Relaxed point defects in SbZrInHf2Rb3CsO12 (P3m1)

Each is one defect in a periodic cell, named by the atoms that it adds and removes. Nearby atoms may have rearranged, and its site needn't be the most stable one. Unless it was free, the lattice is the bulk crystal's, which may come from another functional.

Rb in place of one In atom (Cs3Hf6In2O36Rb10Sb3Zr3, charge -1, atomic moments summing to 0.8 μB), relaxed in r2SCAN:
63
Lattice="0 0 10.162 8.8284 5.0971 0 0 10.1941 0" pbc="T T T"
Sb 0.003 0.047 0.013
Sb 2.904 5.073 0.013
Sb 5.928 10.172 0.013
O 0.002 1.666 1.153
O 1.503 4.264 1.154
O 4.349 4.266 1.18
O 7.409 4.299 1.182
O 2.926 6.729 1.18
O 1.425 9.396 1.181
O 4.486 9.362 1.182
O 7.331 9.361 1.153
O 5.908 11.825 1.182
Rb 0.002 6.811 1.254
Rb 5.874 6.79 1.253
Rb 2.958 11.887 1.253
Zr 2.945 8.497 2.215
Zr 5.888 13.592 2.214
Zr 0.002 3.397 2.322
Rb 0.002 0.036 3.45
Rb 2.912 5.079 3.45
Rb 5.919 10.176 3.451
O 1.574 2.489 3.593
O 0.002 5.214 3.593
O 7.256 7.587 3.592
O 5.857 5.005 3.742
O 1.538 7.719 3.739
O 4.32 7.662 3.743
O 2.98 10.105 3.737
O 4.511 12.762 3.739
O 7.299 12.818 3.739
Hf 5.822 6.758 4.798
Hf 0.003 6.873 4.801
Hf 3.012 11.856 4.802
In 2.94 8.496 5.323
In 5.884 13.589 5.321
Rb 8.826 8.493 5.483
O 1.938 2.295 6.427
O 5.711 5.208 6.388
O 4.431 7.448 6.39
O 6.897 7.373 6.427
O 1.286 7.735 6.385
O 3.093 10.305 6.386
O 8.82 10.726 6.427
O 4.405 12.533 6.385
O 7.531 12.823 6.388
Rb 0.008 0.111 6.716
Rb 2.852 5.045 6.715
Rb 5.979 10.138 6.717
Hf 5.805 6.748 7.971
Hf 0.004 6.892 7.969
Hf 3.028 11.845 7.966
Cs 0.004 3.399 8.809
Cs 2.943 8.497 8.84
Cs 5.887 13.591 8.84
O 2.95 3.417 9.002
O 1.492 5.941 9.001
O 4.299 5.88 9.024
O 7.373 5.933 9.002
O 5.883 8.514 9.003
O 0 8.629 9.024
O 1.458 11.032 9.002
O 4.531 10.975 9.025
O 7.34 11.037 9.003

Hf in place of one O atom (Cs3Hf7In3O35Rb9Sb3Zr3, charge +2), loosely relaxed in r2SCAN:
63
Lattice="0 0 10.162 8.8284 5.0971 0 0 10.1941 0" pbc="T T T"
Sb 3.017 5.058 0.03
Sb 0.094 10.104 0.134
Sb 5.464 10.402 0.287
O 1.556 4.222 1.139
O 2.946 6.656 1.217
O 7.591 8.6 1.154
Rb 8.742 11.815 1.244
Rb 2.823 1.717 1.298
O 4.349 4.259 1.252
Rb 5.8 6.629 1.349
O 1.385 9.179 1.304
O 4.173 9.48 1.345
O 7.361 14.328 1.285
O 5.724 11.915 1.381
Zr 5.855 3.473 2.363
Zr 2.868 8.339 2.351
Zr 0.215 3.53 2.47
Rb 2.996 5.075 3.527
Rb 0.003 10.126 3.529
Rb 5.914 10.11 3.477
O 1.495 2.482 3.671
O 4.449 7.666 3.698
O 8.813 10.171 3.682
O 5.875 5.033 3.789
O 1.547 7.578 3.83
O 7.54 7.602 3.761
O 2.891 10.042 3.83
O 4.481 12.729 3.807
O 7.31 12.745 3.865
Hf 5.921 6.785 4.777
Hf 3.014 11.813 4.81
Hf 0.025 6.791 4.898
In 8.809 8.406 5.387
In 2.96 8.479 5.398
In 5.947 13.515 5.412
O 1.684 2.372 6.241
O 4.485 7.348 6.245
O 0.176 5.227 6.276
O 7.107 7.632 6.337
O 6.022 5.205 6.356
O 1.332 7.565 6.418
O 3.099 10.343 6.41
O 4.311 12.63 6.383
O 7.582 12.574 6.486
Rb 5.928 10.259 6.627
Rb 3.023 5.027 6.676
Rb 0.016 10.196 6.823
Hf 5.715 6.658 7.783
Hf 3.062 11.809 7.882
Hf 0.133 6.783 7.95
Cs 0.737 3.343 8.483
O 5.474 8.506 8.571
O 7.679 10.555 8.78
Cs 2.874 8.45 8.91
O 1.631 10.937 8.917
Cs 5.998 13.594 8.903
O 3.167 3.415 9.031
O 1.629 5.89 9.002
O 4.42 5.85 9.044
O 7.309 6.717 8.985
O 4.487 11.157 9.016
O 8.811 13.576 9.075
Hf 7.161 8.717 9.427

Hf in place of one O atom (Cs3Hf7In3O35Rb9Sb3Zr3, charge +4), loosely relaxed in r2SCAN:
63
Lattice="0 0 10.162 8.8284 5.0971 0 0 10.1941 0" pbc="T T T"
Sb 2.964 5.103 0.005
Sb 5.639 10.333 0.388
O 8.445 7.281 0.953
O 1.448 4.336 1.082
O 7.352 4.462 1.123
O 4.32 4.321 1.24
O 2.863 6.77 1.175
O 1.29 9.506 1.231
Rb 2.871 1.772 1.286
O 5.856 11.975 1.326
Rb 8.777 11.954 1.256
Rb 5.627 6.775 1.388
O 4.211 9.512 1.383
Zr 5.861 3.571 2.328
Zr 2.756 8.49 2.319
Zr 0.254 3.468 2.449
Rb 2.938 5.169 3.485
Rb 8.765 5.186 3.463
O 1.515 2.575 3.62
Rb 5.826 10.243 3.627
O 5.864 5.14 3.699
O 7.405 7.776 3.695
O 8.76 10.201 3.667
O 4.486 2.661 3.826
O 1.464 7.698 3.802
O 4.316 7.722 3.771
O 2.843 10.113 3.844
O 7.301 12.871 3.817
Hf 5.868 6.838 4.764
Hf 3.015 11.847 4.849
Hf 8.8 11.917 4.853
In 8.733 8.48 5.32
In 2.934 8.482 5.406
In 5.912 13.496 5.409
O 1.642 2.384 6.145
O 5.93 5.18 6.309
O 0.066 5.252 6.298
O 7.16 7.504 6.331
O 4.548 7.443 6.367
O 1.301 7.519 6.421
O 3.03 10.338 6.472
O 4.293 12.547 6.462
O 7.509 12.523 6.472
Rb 3.021 5.048 6.629
Rb 0.043 10.154 6.684
Rb 5.945 10.105 6.831
Hf 5.777 6.574 7.779
Hf 0.086 6.752 7.926
Hf 3.119 11.761 7.973
Cs 0.717 3.362 8.259
O 1.612 5.907 8.935
O 5.764 8.293 8.899
Cs 2.942 8.461 8.892
Cs 5.958 13.546 8.886
O 3.124 3.377 9.04
O 4.408 5.828 9.005
O 7.496 6.275 9.006
O 1.465 10.996 9.046
O 8.79 13.612 9.001
O 7.686 10.381 9.077
O 4.546 11.002 9.107
Hf 7.423 8.44 9.754
Sb 8.805 5.095 10.097

Hf in place of one O atom (Cs3Hf7In3O35Rb9Sb3Zr3, charge +6), loosely relaxed in r2SCAN:
63
Lattice="0 0 10.162 8.8284 5.0971 0 0 10.1941 0" pbc="T T T"
Sb 5.668 10.095 0.149
Sb 8.818 15.11 0.108
O 1.391 4.198 0.975
O 7.351 9.242 0.955
O 4.308 4.229 1.132
O 5.959 11.736 1.113
Rb 8.798 11.849 1.144
Rb 2.884 1.696 1.235
O 2.851 6.696 1.159
O 4.404 9.25 1.235
O 1.425 9.385 1.193
O 7.38 14.394 1.173
Rb 5.614 6.663 1.439
O 8.528 6.719 1.364
Zr 5.81 3.388 2.246
Zr 2.845 8.395 2.29
Zr 0.12 3.514 2.423
Rb 2.943 5.097 3.412
Rb 8.803 5.096 3.536
Rb 5.854 10.195 3.476
O 8.78 10.211 3.619
O 1.427 2.631 3.72
O 4.47 2.589 3.736
O 5.869 5.044 3.737
O 1.501 7.673 3.668
O 7.239 12.789 3.704
O 4.332 7.669 3.763
O 7.411 7.765 3.758
O 2.926 10.156 3.754
Hf 8.798 11.976 4.655
Hf 2.964 1.719 4.781
Hf 5.903 6.833 4.772
In 5.92 3.441 5.327
In 8.794 8.505 5.314
In 3.057 8.647 5.308
O 0.139 5.45 6.175
O 1.391 7.818 6.238
O 1.681 2.525 6.337
O 4.304 2.493 6.384
O 5.894 5.327 6.372
O 4.589 7.646 6.374
O 7.198 7.596 6.393
O 2.97 10.474 6.418
O 7.575 12.708 6.369
Rb 3.034 5.168 6.557
Rb 5.977 10.249 6.722
Rb 8.825 5.298 6.758
Hf 0.305 7.14 7.629
Hf 3.068 1.826 7.808
Hf 5.712 6.758 7.787
Cs 0.334 3.996 8.221
Cs 5.928 13.56 8.832
O 2.951 3.502 8.909
O 1.549 6.113 8.894
O 0.01 8.617 8.93
Cs 2.975 8.61 8.851
O 4.322 5.969 8.965
O 4.536 10.987 8.983
O 6.162 8.545 9.054
O 0.913 1.258 9.239
O 7.161 5.99 9.171
Hf 7.913 7.599 9.93
Sb 2.927 5.114 10.114

Hf in place of one O atom (Cs3Hf7In3O35Rb9Sb3Zr3, charge -2), loosely relaxed in r2SCAN:
63
Lattice="0 0 10.162 8.8284 5.0971 0 0 10.1941 0" pbc="T T T"
Sb 0.117 10.061 0.048
Sb 5.924 10.159 0.043
Sb 3.024 5.15 0.092
O 7.379 14.426 1.123
O 4.414 4.263 1.191
O 1.582 4.358 1.184
O 3.055 6.737 1.234
O 4.53 9.343 1.181
O 7.35 9.436 1.211
O 5.902 11.835 1.168
Rb 2.921 11.862 1.173
Rb 0.054 6.797 1.338
Rb 5.987 6.803 1.27
O 1.502 9.164 1.303
O 8.818 6.893 1.35
Zr 5.919 13.575 2.23
Zr 0.046 3.445 2.308
Zr 3.048 8.489 2.391
Rb 8.806 5.084 3.348
O 1.654 2.757 3.539
Rb 3.041 5.162 3.5
Rb 5.926 10.225 3.495
O 3.062 10.292 3.463
O 5.96 5.055 3.692
O 4.509 7.685 3.723
O 4.501 12.789 3.669
O 7.39 12.836 3.714
O 0.088 5.18 3.765
O 7.449 7.785 3.77
O 1.626 7.735 3.886
Hf 2.85 11.838 4.651
Hf 5.937 6.785 4.812
Hf 0.036 6.849 4.875
In 5.783 13.509 5.241
In 0.221 3.619 5.268
O 1.14 0.796 5.479
In 2.934 8.806 5.637
O 4.165 12.448 6.223
O 5.693 5.148 6.312
O 7.266 12.363 6.277
O 0.007 5.393 6.418
O 7.226 7.338 6.365
O 4.658 7.479 6.378
O 1.227 7.556 6.493
Rb 2.947 5.215 6.718
Rb 5.99 10.041 6.712
Rb 8.251 14.555 6.654
Hf 0.436 1.633 7.025
Hf 5.851 6.797 7.902
Hf 3.246 1.935 7.975
Hf 0.077 6.639 8.018
O 1.725 11.005 8.378
O 7.602 6.075 8.533
Cs 2.967 8.514 8.94
Cs 5.977 13.596 8.879
O 1.606 5.907 9.047
O 5.957 8.494 9.013
O 7.349 10.938 9.038
O 4.57 11.003 8.994
O 8.788 13.431 9.014
Cs 0.059 3.478 9.138
O 3.021 3.533 9.06
O 4.439 5.903 9.064

Hf in place of one O atom (Cs3Hf7In3O35Rb9Sb3Zr3, charge +3, atomic moments summing to 0.9 μB), loosely relaxed in r2SCAN:
63
Lattice="0 0 10.162 8.8284 5.0971 0 0 10.1941 0" pbc="T T T"
Sb 3.006 5.077 0.031
Sb 5.546 10.368 0.345
O 7.931 8.036 1.059
O 1.558 4.297 1.156
O 7.353 4.301 1.184
O 2.908 6.721 1.195
O 1.353 9.312 1.246
Rb 8.761 11.886 1.224
Rb 2.831 1.743 1.304
O 4.345 4.291 1.26
Rb 5.682 6.711 1.372
O 4.196 9.51 1.38
O 5.781 11.959 1.355
Zr 5.865 3.534 2.347
Zr 2.817 8.411 2.334
Zr 0.252 3.58 2.5
Rb 8.8 5.145 3.448
Rb 2.988 5.144 3.523
Rb 5.857 10.2 3.564
O 8.74 10.263 3.642
O 1.498 2.558 3.692
O 5.876 5.11 3.741
O 4.383 7.711 3.745
O 4.486 2.613 3.826
O 1.502 7.66 3.8
O 7.483 7.734 3.809
O 2.859 10.094 3.834
O 7.316 12.856 3.831
Hf 5.898 6.824 4.788
Hf 3.01 11.835 4.832
Hf 8.826 11.922 4.859
In 8.782 8.411 5.414
In 2.952 8.475 5.394
In 5.93 13.505 5.406
O 1.678 2.343 6.242
O 0.164 5.226 6.262
O 5.985 5.182 6.329
O 4.512 7.383 6.308
O 1.322 7.536 6.399
O 7.125 7.576 6.401
O 3.079 10.327 6.437
O 4.31 12.577 6.426
O 7.539 12.516 6.463
Rb 3.033 5.019 6.66
Rb 0.029 10.158 6.719
Rb 5.913 10.16 6.725
Hf 5.745 6.591 7.795
Hf 0.112 6.713 7.906
Hf 3.096 11.771 7.916
Cs 0.777 3.348 8.437
O 5.532 8.369 8.764
Cs 2.89 8.433 8.88
O 7.693 10.468 8.851
Cs 5.976 13.543 8.885
O 4.415 5.806 9.03
O 1.63 5.886 8.974
O 7.409 6.503 8.982
O 1.552 10.933 8.967
O 8.792 13.554 8.997
O 3.17 3.373 9.057
O 4.502 11.054 9.065
Hf 7.258 8.582 9.502
Sb 0.05 10.077 10.132

Hf in place of one O atom (Cs3Hf7In3O35Rb9Sb3Zr3, charge +5, atomic moments summing to 0.8 μB), relaxed in r2SCAN:
63
Lattice="0 0 10.162 8.8284 5.0971 0 0 10.1941 0" pbc="T T T"
Sb -0.001 10.02 0.092
Sb 5.727 10.227 0.087
O 1.423 4.232 1
O 7.395 9.131 1.008
O 4.312 4.259 1.136
O 2.872 6.729 1.148
Rb 8.79 11.849 1.148
Rb 2.885 1.715 1.248
O 4.462 9.308 1.181
O 1.45 9.386 1.166
O 7.407 14.378 1.181
O 8.575 6.677 1.332
O 5.867 11.813 1.25
Rb 5.628 6.684 1.437
Zr 5.815 3.415 2.257
Zr 2.905 8.447 2.255
Zr 0.122 3.502 2.397
Rb 2.944 5.122 3.408
Rb 8.822 5.095 3.521
Rb 5.874 10.201 3.483
O 8.8 10.212 3.611
O 1.44 2.618 3.712
O 5.877 5.067 3.746
O 1.529 7.695 3.657
O 4.357 7.694 3.75
O 2.957 10.169 3.738
O 7.26 12.809 3.731
O 4.471 2.623 3.776
O 7.426 7.753 3.752
Hf 8.822 11.979 4.647
Hf 2.961 1.727 4.798
Hf 5.912 6.832 4.776
In 5.904 3.421 5.343
In 8.792 8.51 5.296
In 3.054 8.641 5.291
O 0.144 5.445 6.168
O 1.388 7.806 6.233
O 1.636 2.539 6.323
O 4.265 2.485 6.409
O 5.912 5.297 6.364
O 4.582 7.611 6.369
O 7.197 7.583 6.377
O 2.922 10.468 6.404
O 7.566 12.684 6.382
Rb 3.031 5.15 6.559
Rb 8.809 5.278 6.737
Rb 5.927 10.241 6.783
Hf 0.299 7.131 7.632
Hf 2.979 1.822 7.847
Hf 5.72 6.725 7.797
Cs 0.289 4.023 8.236
Cs 3.009 8.597 8.839
Cs 5.908 13.533 8.845
O 2.913 3.528 8.91
O 1.549 6.116 8.897
O 0.024 8.606 8.927
O 4.322 5.942 8.958
O 6.169 8.373 9.031
O 4.336 11.058 9.016
O 0.937 1.253 9.182
O 7.191 5.9 9.171
Hf 7.871 7.576 9.912
Sb 2.928 5.125 10.12

Hf in place of one O atom (Cs3Hf7In3O35Rb9Sb3Zr3, charge -1, atomic moments summing to 0.7 μB), loosely relaxed in r2SCAN:
63
Lattice="0 0 10.162 8.8284 5.0971 0 0 10.1941 0" pbc="T T T"
Sb 3.029 5.145 0.094
Sb 0.125 10.056 0.074
Sb 5.932 10.153 0.053
O 7.399 14.434 1.14
O 1.59 4.346 1.189
O 4.424 4.26 1.188
O 3.053 6.733 1.224
O 4.524 9.343 1.156
O 7.343 9.422 1.225
O 5.9 11.83 1.162
Rb 2.923 11.862 1.155
Rb 0.056 6.788 1.334
Rb 5.989 6.793 1.266
O 1.488 9.163 1.316
O 8.822 6.863 1.369
Zr 5.939 13.571 2.226
Zr 0.044 3.436 2.305
Zr 3.049 8.463 2.367
Rb 0.006 10.19 3.406
O 3.068 10.284 3.412
O 1.649 2.738 3.534
Rb 3.044 5.152 3.495
Rb 5.935 10.215 3.492
O 5.962 5.05 3.701
O 4.515 7.679 3.711
O 4.526 12.775 3.678
O 7.394 12.837 3.703
O 0.103 5.163 3.759
O 7.472 7.791 3.794
O 1.632 7.724 3.883
Hf 2.873 11.813 4.568
Hf 5.936 6.786 4.802
Hf 0.021 6.837 4.862
In 5.764 3.329 5.249
In 0.232 3.619 5.269
O 1.228 0.902 5.575
In 2.935 8.773 5.611
O 4.031 12.517 6.227
O 5.701 5.157 6.32
O 7.223 12.376 6.265
O 7.248 7.352 6.361
O 4.674 7.486 6.373
O 8.764 10.481 6.41
O 1.217 7.52 6.483
Rb 8.287 14.549 6.602
Rb 2.942 5.207 6.717
Rb 5.975 10.044 6.711
Hf 0.353 1.672 7.09
Hf 5.838 6.8 7.904
Hf 3.286 1.921 8.025
Hf 0.074 6.63 8.019
O 1.713 11.064 8.353
O 7.608 6.085 8.513
Cs 2.949 8.515 8.925
Cs 6.001 13.613 8.875
O 1.607 5.896 9.046
O 5.95 8.5 9.018
O 7.338 10.936 9.048
O 4.575 11 8.995
O 8.786 13.428 8.994
O 3.032 3.529 9.065
O 4.438 5.904 9.059
Cs 0.05 3.504 9.189

Hf in place of one Cs atom (Cs2Hf7In3O36Rb9Sb3Zr3, charge +3), loosely relaxed in r2SCAN:
63
Lattice="0 0 10.162 8.8284 5.0971 0 0 10.1941 0" pbc="T T T"
O 1.222 4.109 0.802
O 8.721 6.903 1.042
O 7.388 9.196 1.05
O 4.275 4.227 1.147
O 7.39 4.348 1.107
O 2.857 6.686 1.147
O 4.514 9.325 1.109
O 1.432 9.437 1.152
O 5.947 11.815 1.152
Rb 2.953 11.886 1.238
Rb 8.826 11.906 1.24
Rb 5.768 6.728 1.317
Zr 5.865 3.401 2.224
Zr 2.933 8.477 2.224
Zr 0.075 3.439 2.523
Rb 0.002 0.011 3.424
Rb 2.97 5.114 3.43
Rb 5.898 10.191 3.426
O 1.473 2.592 3.716
O 5.883 5.046 3.747
O 0.038 5.073 3.717
O 1.535 7.707 3.711
O 4.369 7.669 3.746
O 2.98 10.13 3.709
O 4.501 12.767 3.709
O 7.321 12.808 3.711
O 7.45 7.696 3.776
Hf 0.008 6.849 4.814
Hf 5.894 6.801 4.808
Hf 2.997 11.872 4.815
In 2.947 8.51 5.329
In 5.904 13.587 5.329
In 0.002 3.398 5.521
O 1.656 2.444 6.346
O 0.005 5.307 6.348
O 1.308 7.565 6.349
O 4.265 12.641 6.348
O 5.919 5.289 6.392
O 7.187 7.549 6.383
O 4.596 7.574 6.393
O 2.948 10.387 6.363
O 7.527 12.645 6.365
Rb 2.94 5.093 6.642
Rb 0.02 0.013 6.682
Rb 5.908 10.201 6.682
Hf 5.824 6.758 7.85
Hf 2.927 1.743 7.896
Hf 0.033 6.759 7.897
Cs 2.954 8.516 8.802
Cs 5.911 13.588 8.802
O 2.928 3.461 8.914
O 1.523 5.904 8.913
O 1.337 1.049 9.036
O 4.393 5.931 8.993
O 7.559 6.292 9.034
O 6.275 8.495 9.04
O 0.004 8.578 8.955
O 7.475 10.802 9.042
O 4.492 11.006 8.953
Hf 8.301 8.202 9.698
Sb 2.891 5.067 10.086
Sb 0.025 10.168 10.133
Sb 5.872 10.229 10.137

Hf in place of one Cs atom (Cs2Hf7In3O36Rb9Sb3Zr3, charge +2, atomic moments summing to 0.9 μB), loosely relaxed in r2SCAN:
63
Lattice="0 0 10.162 8.8284 5.0971 0 0 10.1941 0" pbc="T T T"
O 1.254 4.127 0.805
O 8.725 6.902 1.037
O 7.391 9.197 1.046
O 4.273 4.235 1.151
O 7.361 4.303 1.152
O 2.861 6.681 1.151
O 4.459 9.322 1.158
O 1.439 9.391 1.173
O 5.914 11.848 1.174
Rb 2.934 11.882 1.237
Rb 8.813 11.891 1.238
Rb 5.775 6.734 1.318
Zr 5.851 3.405 2.229
Zr 2.927 8.463 2.23
Zr 0.06 3.432 2.49
Rb 2.954 5.104 3.426
Rb 8.823 5.104 3.425
Rb 5.889 10.187 3.426
O 1.468 2.581 3.699
O 0.025 5.076 3.701
O 1.524 7.692 3.723
O 2.967 10.123 3.728
O 4.483 12.764 3.72
O 7.31 12.802 3.729
O 5.868 5.046 3.762
O 4.36 7.655 3.762
O 7.437 7.689 3.755
Hf 0.006 6.843 4.814
Hf 5.891 6.799 4.815
Hf 2.988 11.873 4.813
In 2.948 8.512 5.336
In 5.904 13.586 5.335
In 0 3.397 5.496
O 1.658 2.46 6.325
O 0.021 5.301 6.325
O 7.186 7.547 6.348
O 1.318 7.563 6.344
O 4.266 12.65 6.342
O 5.927 5.288 6.396
O 4.601 7.582 6.397
O 2.947 10.392 6.368
O 7.53 12.642 6.371
Rb 2.96 5.104 6.643
Rb 0.024 10.207 6.691
Rb 5.911 10.205 6.693
Hf 2.918 1.755 7.898
Hf 0.04 6.744 7.898
Hf 5.857 6.777 7.86
Cs 2.972 8.521 8.805
Cs 5.923 13.601 8.804
O 2.946 3.479 8.905
O 1.551 5.913 8.903
O 0.025 8.536 8.945
O 4.467 11.049 8.94
O 1.366 1.046 9.008
O 4.417 5.944 9.003
O 7.57 6.31 9.011
O 6.298 8.492 9.014
O 7.495 10.825 9.014
Hf 8.315 8.212 9.708
Sb 2.901 5.073 10.088
Sb 0.027 10.141 10.139
Sb 5.849 10.245 10.143

Hf in place of one Rb atom (Cs3Hf7In3O36Rb8Sb3Zr3, charge +3), loosely relaxed in r2SCAN:
63
Lattice="0 0 10.162 8.8284 5.0971 0 0 10.1941 0" pbc="T T T"
O 5.841 11.772 1.146
O 1.511 4.212 1.182
O 4.354 4.296 1.19
O 2.883 6.742 1.22
O 7.295 9.322 1.162
O 4.44 9.355 1.163
Rb 8.827 11.754 1.166
O 7.455 14.328 1.214
Rb 2.869 1.664 1.279
Rb 5.865 6.781 1.268
O 1.229 9.34 1.331
O 8.709 6.409 1.54
Zr 5.74 13.437 2.132
Zr 3.021 8.508 2.249
Zr 8.811 8.5 2.309
Hf 8.545 14.719 2.853
Rb 2.929 5.091 3.481
Rb 5.922 10.242 3.466
O 7.461 12.962 3.525
O 0.101 5.127 3.715
O 1.14 8.302 3.725
O 1.397 2.548 3.783
O 4.553 2.73 3.766
O 6.707 5.17 3.76
O 4.264 7.598 3.763
O 7.393 7.905 3.807
O 3.083 10.178 3.759
Hf 0.006 6.851 4.827
Hf 2.942 1.714 4.872
Hf 5.987 6.871 4.863
In 5.905 3.451 5.347
In 0.036 3.429 5.393
In 2.988 8.574 5.382
O 1.384 7.465 6.249
O 7.525 12.659 6.248
O 5.779 5.315 6.284
O 1.664 2.486 6.409
O 7.234 7.5 6.399
O 4.648 7.64 6.381
O 2.896 10.422 6.399
O 8.789 10.409 6.373
O 4.271 12.635 6.364
Rb 0.017 0.017 6.587
Rb 2.947 5.102 6.715
Rb 5.89 10.207 6.696
Hf 0.005 6.745 7.927
Hf 5.842 6.805 7.942
Hf 2.965 1.722 7.96
Cs 2.921 8.491 8.819
Cs 8.824 8.472 8.843
Cs 5.881 13.587 8.781
O 8.827 13.641 8.95
O 2.953 3.445 9.028
O 1.489 5.919 8.993
O 4.356 5.931 9.024
O 7.375 5.911 9.036
O 5.877 8.511 8.993
O 4.457 11 9.005
O 7.319 11.017 8.981
O 1.438 0.847 9.073
Sb 5.887 10.142 10.115
Sb 8.823 15.277 10.07
Sb 2.913 5.097 10.16

Hf in place of one Rb atom (Cs3Hf7In3O36Rb8Sb3Zr3, charge +2, atomic moments summing to 0.9 μB), loosely relaxed in r2SCAN:
63
Lattice="0 0 10.162 8.8284 5.0971 0 0 10.1941 0" pbc="T T T"
Sb 2.912 5.081 0.007
O 5.836 11.759 1.141
O 1.511 4.211 1.191
O 4.353 4.288 1.195
O 2.886 6.739 1.21
Rb 5.912 6.757 1.241
O 4.442 9.347 1.153
O 7.294 9.312 1.177
Rb 8.823 11.769 1.169
Rb 2.82 1.65 1.252
O 7.415 14.308 1.277
O 1.263 9.318 1.37
O 8.734 6.478 2.026
Zr 5.74 13.422 2.141
Zr 3.006 8.516 2.233
Zr 8.814 8.531 2.388
Hf 8.556 14.8 2.809
Rb 2.947 5.126 3.479
Rb 5.887 10.262 3.463
O 7.389 12.937 3.606
O 0.101 5.182 3.716
O 3.054 10.215 3.727
O 4.529 2.74 3.764
O 6.677 5.2 3.785
O 4.264 7.615 3.753
O 1.137 8.304 3.768
O 1.466 2.711 3.863
O 7.352 8.016 3.889
Hf 8.818 11.97 4.824
Hf 2.961 1.742 4.856
Hf 5.972 6.89 4.852
In 5.941 3.465 5.326
In 2.957 8.58 5.35
In 0.037 3.416 5.436
O 5.725 5.32 6.273
O 1.389 7.44 6.266
O 4.307 12.647 6.345
O 7.524 12.643 6.294
O 1.679 2.475 6.431
O 7.221 7.487 6.413
O 4.617 7.656 6.36
O 2.947 10.422 6.364
O 8.783 10.38 6.372
Rb 0.026 10.205 6.486
Rb 2.937 5.084 6.711
Rb 5.898 10.191 6.689
Hf 0.008 6.694 7.902
Hf 5.803 6.798 7.904
Hf 3.017 11.919 7.924
O 7.334 5.869 8.841
Cs 2.94 8.465 8.805
Cs 5.881 13.566 8.785
Cs -0.001 3.329 8.884
O 0.011 8.488 8.857
O 1.502 10.992 8.891
O 2.959 3.429 9.032
O 1.49 5.888 8.996
O 4.343 5.91 9.024
O 5.883 8.495 8.996
O 4.481 10.98 8.995
O 7.328 10.985 8.987
Sb 0.012 10.146 9.898
Sb 5.894 10.124 10.119

Hf in place of one Sb atom (Cs3Hf7In3O36Rb9Sb2Zr3, charge -1), loosely relaxed in r2SCAN:
63
Lattice="0 0 10.162 8.8284 5.0971 0 0 10.1941 0" pbc="T T T"
O 0.001 1.704 1.217
O 7.358 4.249 1.224
O 1.528 4.293 1.168
O 4.35 4.275 1.167
O 2.955 6.728 1.168
O 1.476 9.344 1.218
O 4.482 9.372 1.168
O 7.304 9.39 1.167
O 5.876 11.825 1.167
Rb 2.929 1.692 1.256
Rb 0 6.814 1.258
Rb 5.9 6.79 1.258
Zr 0.001 3.409 2.216
Zr 5.875 3.393 2.216
Zr 2.953 8.492 2.216
Rb 0.004 0.003 3.44
Rb 2.946 5.1 3.455
Rb 5.888 10.196 3.454
O 0.003 5.057 3.75
O 4.38 7.669 3.75
O 1.425 2.592 3.754
O 4.455 2.573 3.751
O 5.879 5.037 3.756
O 1.533 7.67 3.755
O 7.409 7.688 3.755
O 2.957 10.134 3.755
O 7.301 12.768 3.756
Hf 2.948 1.703 4.825
Hf 0.002 6.792 4.825
Hf 5.883 6.8 4.825
In 0.003 3.395 5.335
In 5.891 3.401 5.335
In 2.942 8.499 5.335
O 1.648 2.466 6.369
O 4.267 2.463 6.355
O 0.002 5.267 6.358
O 5.871 5.292 6.369
O 1.311 7.535 6.366
O 4.562 7.562 6.357
O 7.181 7.562 6.366
O 2.96 10.389 6.368
O 7.518 12.633 6.369
Rb 0.003 0.001 6.712
Rb 2.944 5.097 6.699
Rb 5.888 10.194 6.698
Hf 2.959 1.709 7.938
Hf 0 6.776 7.937
Hf 5.869 6.807 7.938
Cs 0.001 3.382 8.816
Cs 5.9 3.407 8.817
Cs 2.929 8.505 8.817
O 1.486 0.858 8.948
O 7.345 5.955 8.945
O 0 8.481 8.944
O 2.954 3.455 8.994
O 1.515 5.91 8.994
O 4.36 5.93 8.994
O 5.875 8.553 8.994
O 4.47 11.026 8.993
O 7.314 11.007 8.994
Hf 0 -0.001 10.145
Sb 2.944 5.098 10.153
Sb 5.886 10.196 10.153

Hf in place of one In atom (Cs3Hf7In2O36Rb9Sb3Zr3, charge +1), loosely relaxed in r2SCAN:
63
Lattice="0 0 10.162 8.8284 5.0971 0 0 10.1941 0" pbc="T T T"
O 0.001 1.633 1.179
O 1.529 4.28 1.179
O 4.368 4.279 1.16
O 2.947 6.741 1.16
O 1.423 9.37 1.16
O 4.463 9.375 1.163
O 7.302 9.377 1.181
O 5.884 11.838 1.162
O 7.409 14.467 1.163
Rb 0.001 6.8 1.263
Rb 5.881 6.793 1.263
Rb 2.948 11.891 1.263
Zr 0.002 3.396 2.176
Zr 5.886 3.398 2.21
Zr 2.943 8.495 2.21
Rb 2.966 5.11 3.446
Rb 0.004 10.173 3.447
Rb 5.861 10.212 3.447
O 5.898 5.046 3.749
O 1.523 7.664 3.749
O 4.376 7.681 3.749
O 2.935 10.143 3.749
O 7.309 12.762 3.748
O 1.367 2.611 3.794
O 4.455 2.585 3.751
O -0.001 4.973 3.802
O 7.463 7.712 3.802
Hf 2.928 1.709 4.82
Hf 0.001 6.782 4.818
Hf 5.898 6.803 4.818
Hf 0.01 3.394 5.317
In 2.945 8.496 5.34
In 5.886 13.592 5.34
O 1.549 2.507 6.348
O 0.001 5.18 6.344
O 7.285 7.604 6.343
O 4.205 2.475 6.37
O 5.936 5.314 6.371
O 1.305 7.498 6.368
O 4.629 7.581 6.371
O 2.895 10.412 6.371
O 7.522 12.59 6.37
Rb 2.977 5.113 6.703
Rb 0.004 10.157 6.707
Rb 5.852 10.215 6.708
Hf 0 6.796 7.957
Hf 5.885 6.795 7.957
Hf 2.947 11.891 7.959
Cs 5.885 3.397 8.808
Cs 2.946 8.494 8.808
Cs 0.004 3.397 8.852
O 1.428 0.826 8.997
O 2.941 3.448 8.995
O 1.514 5.917 8.994
O 4.386 5.93 8.991
O 7.403 5.923 8.996
O 0 8.526 8.993
O 5.89 8.545 8.997
O 4.443 11.026 8.995
O 7.316 11.014 8.996
Sb 2.949 5.1 10.153
Sb 0.001 10.188 10.153
Sb 5.882 10.197 10.155
